Relaxed surfaces of TiN (Fm-3m)

Miller indices refer to the conventional cell with roughly a = 4.2 Å. A slab's termination, or an adsorbate's site, needn't be the most stable one. Unless it was free, the lattice is the bulk crystal's, which may come from another functional.

A (100) slab with F added as an adsorbate (FN16Ti16), relaxed in RPBE with the first 16 atoms held:
33
Lattice="6.0443 0 0 0 6.0443 0 0 0 21.111" pbc="T T F"
N 1.511 1.511 6.053
N 4.533 1.511 6.053
N 1.511 4.533 6.053
N 4.533 4.533 6.053
Ti 0 0 6.231
Ti 3.022 0 6.231
Ti 0 3.022 6.231
Ti 3.022 3.022 6.231
N 0 0 8.212
N 3.022 0 8.212
N 0 3.022 8.212
N 3.022 3.022 8.212
Ti 1.511 1.511 8.281
Ti 4.533 1.511 8.281
Ti 1.511 4.533 8.281
Ti 4.533 4.533 8.281
Ti 0.026 0.026 10.337
Ti 2.996 0.026 10.337
Ti 0.026 2.996 10.337
Ti 2.996 2.996 10.337
N 1.511 1.511 10.441
N 4.533 1.511 10.403
N 1.511 4.533 10.403
N 4.533 4.533 10.408
Ti 4.534 1.511 12.382
Ti 1.511 4.534 12.382
Ti 4.533 4.533 12.362
N 3.034 3.034 12.516
N 6.033 3.034 12.516
N 3.034 6.033 12.516
N 6.033 6.033 12.516
Ti 1.512 1.512 12.724
F 1.512 1.512 14.552
